Relaxed structures from a DFT study of the aqueous equilibrium [Co(C6H6O7)(H2O)3] ⇌ [Co(C6H5O7)(H2O)3]⁻ + H⁺; ligand, in any protonation state: citrate

They can include metastable forms and fragments. Learned potentials proposed many of the starting structures.

A dissolved species with 12 outer waters (6 C, 1 Co, 35 H and 22 O atoms, charge -1, quartet), relaxed in B3LYP-D4 in a continuum of water:
64
pbc="F F F"
Co 0.658 -0.222 -0.412
O -0.943 0.596 0.721
C -2.127 0.548 -0.091
C -3.095 1.655 0.371
C -2.478 3.054 0.345
O -3.105 4.01 -0.156
O -1.31 3.165 0.868
C -2.757 -0.834 0.114
C -1.809 -2.018 -0.041
O -0.688 -1.855 -0.622
O -2.172 -3.132 0.411
C -1.736 0.764 -1.588
O -0.489 0.752 -1.863
O -2.639 0.929 -2.426
H -4.01 1.627 -0.231
H -3.368 1.441 1.417
H -3.585 -0.976 -0.599
H -3.194 -0.88 1.121
O 1.95 1.411 -0.123
O 1.498 -1.247 1.252
O 2.09 -1.053 -1.759
H 1.004 -2.086 1.463
H 2.551 1.443 0.664
H 2.826 -1.447 -1.239
H -0.786 1.563 0.897
H 1.589 2.322 -0.238
H 2.484 -0.345 -2.335
H 2.41 -1.545 1.031
O 3.71 -2.336 0.073
H 4.664 -2.403 0.228
H 3.358 -3.26 0.045
O 0.329 -3.654 1.765
H 0.947 -4.139 1.174
H -0.527 -3.647 1.29
O 0.861 3.886 -0.55
H 0.021 3.775 -0.036
H 1.301 4.666 -0.181
O 0.908 2.708 -3.128
H 0.306 1.99 -2.821
H 0.977 3.272 -2.33
O 3.006 0.944 -3.352
H 2.313 1.649 -3.266
H 3.812 1.338 -2.987
O 2.22 -4.622 -0.058
H 2.503 -5.537 -0.202
H 1.713 -4.354 -0.872
O -0.63 2.452 3.476
H -0.286 3.237 3.928
H -0.914 2.774 2.591
O 3.491 1.612 2.108
H 2.794 1.243 2.711
H 4.228 0.985 2.16
O 0.792 -3.578 -2.095
H 1.378 -2.834 -2.334
H 0.129 -3.114 -1.526
O -4.628 -3.477 1.571
H -4.727 -4.437 1.648
H -3.741 -3.35 1.151
O -4.423 3.137 -2.475
H -4.084 3.546 -1.648
H -3.886 2.321 -2.533
O 1.391 0.516 3.444
H 1.281 -0.114 2.699
H 0.649 1.161 3.381
